Relaxed crystal structures

CoV2O4 (Fd-3m), relaxed in r2SCAN:
{"group": "Fd-3m", "origin": 2, "cell": {"a": 8.346}, "sites": [["Co", "8a", 0.125, 0.125, 0.125], ["V", "16d", 0.5, 0.5, 0.5], ["O", "32e", 0.2596, 0.2596, 0.2596]]}

CoFeVO4 (Imma), relaxed in r2SCAN:
{"group": "Imma", "cell": {"a": 5.812, "b": 5.878, "c": 8.487}, "sites": [["Co", "4a", 0, 0, 0], ["V", "4d", 0.25, 0.25, 0.75], ["Fe", "4e", 0, 0.25, 0.382], ["O", "8h", 0, 0.9829, 0.2492], ["O", "8i", 0.2413, 0.25, 0.9859]]}

CoVO3 (P-1), relaxed in r2SCAN:
{"group": "P-1", "cell": {"a": 5.385, "b": 5.405, "c": 5.471, "alpha": 53.44, "beta": 55.35, "gamma": 55.11}, "sites": [["Co", "2i", 0.3568, 0.3605, 0.3459], ["V", "2i", 0.1648, 0.1376, 0.144], ["O", "2i", 0.5677, 0.9371, 0.2354], ["O", "2i", 0.2278, 0.5518, 0.959], ["O", "2i", 0.9421, 0.2203, 0.5737]]}

Co2VN3 (Cmc21), relaxed in r2SCAN:
{"group": "Cmc2_1", "cell": {"a": 9.198, "b": 5.405, "c": 5.188}, "sites": [["Co", "8b", 0.1636, 0.3339, 0], ["V", "4a", 0, 0.1652, 0.4806], ["N", "8b", 0.16, 0.3287, 0.378], ["N", "4a", 0, 0.1547, 0.8411]]}

CoMnVN3 (Cc), relaxed in r2SCAN:
{"group": "Cc", "cell": {"a": 9.403, "b": 5.452, "c": 5.229, "beta": 90.3}, "sites": [["Mn", "4a", 0.166, 0.3227, 0], ["Co", "4a", 0.8317, 0.3245, -0.0023], ["V", "4a", -0.0054, 0.1686, 0.4868], ["N", "4a", 0.1545, 0.3257, 0.3873], ["N", "4a", 0.8426, 0.3364, 0.3764], ["N", "4a", 0.9952, 0.1463, 0.8448]]}

CoMnVN3 (Cm), relaxed in r2SCAN:
{"group": "Cm", "cell": {"a": 5.5, "b": 9.375, "c": 5.237, "beta": 90.31}, "sites": [["Mn", "4b", 0.332, 0.1635, 0], ["Co", "4b", 0.6478, 0.164, 0.4942], ["V", "2a", 0.1454, 0, 0.4869], ["V", "2a", 0.8246, 0, 0.9834], ["N", "4b", 0.3085, 0.1564, 0.388], ["N", "4b", 0.6717, 0.1557, 0.8704], ["N", "2a", 0.1369, 0, 0.8428], ["N", "2a", 0.8315, 0, 0.3421]]}

CoFe2VO6 (R3), relaxed in r2SCAN:
{"group": "R3", "cell": {"a": 5, "c": 13.706}, "sites": [["Fe", "3a", 0, 0, 0.145], ["Co", "3a", 0, 0, 0.3575], ["Fe", "3a", 0, 0, 0.6466], ["V", "3a", 0, 0, 0.8529], ["O", "9b", 0.3267, 0.0162, 0.2484], ["O", "9b", 0.6983, -0.0063, 0.753]]}

CoFeVO4 (Cm), relaxed in r2SCAN:
{"group": "Im", "cell": {"a": 5.929, "b": 5.92, "c": 8.311, "beta": 90.14}, "sites": [["Co", "2a", 0, 0, 0], ["Fe", "2a", 0.4944, 0, -0.0046], ["V", "4b", 0.2507, 0.248, 0.7552], ["Fe", "2a", 0.2508, 0, 0.3815], ["Co", "2a", 0.7527, 0, 0.6239], ["O", "2a", 0.9817, 0, 0.2521], ["O", "2a", 0.5103, 0, 0.2463], ["O", "2a", 0.0274, 0, 0.7513], ["O", "2a", 0.4849, 0, 0.7556], ["O", "4b", 0.2519, 0.2369, 0.9878], ["O", "4b", 0.7458, 0.2375, 0.0128]]}
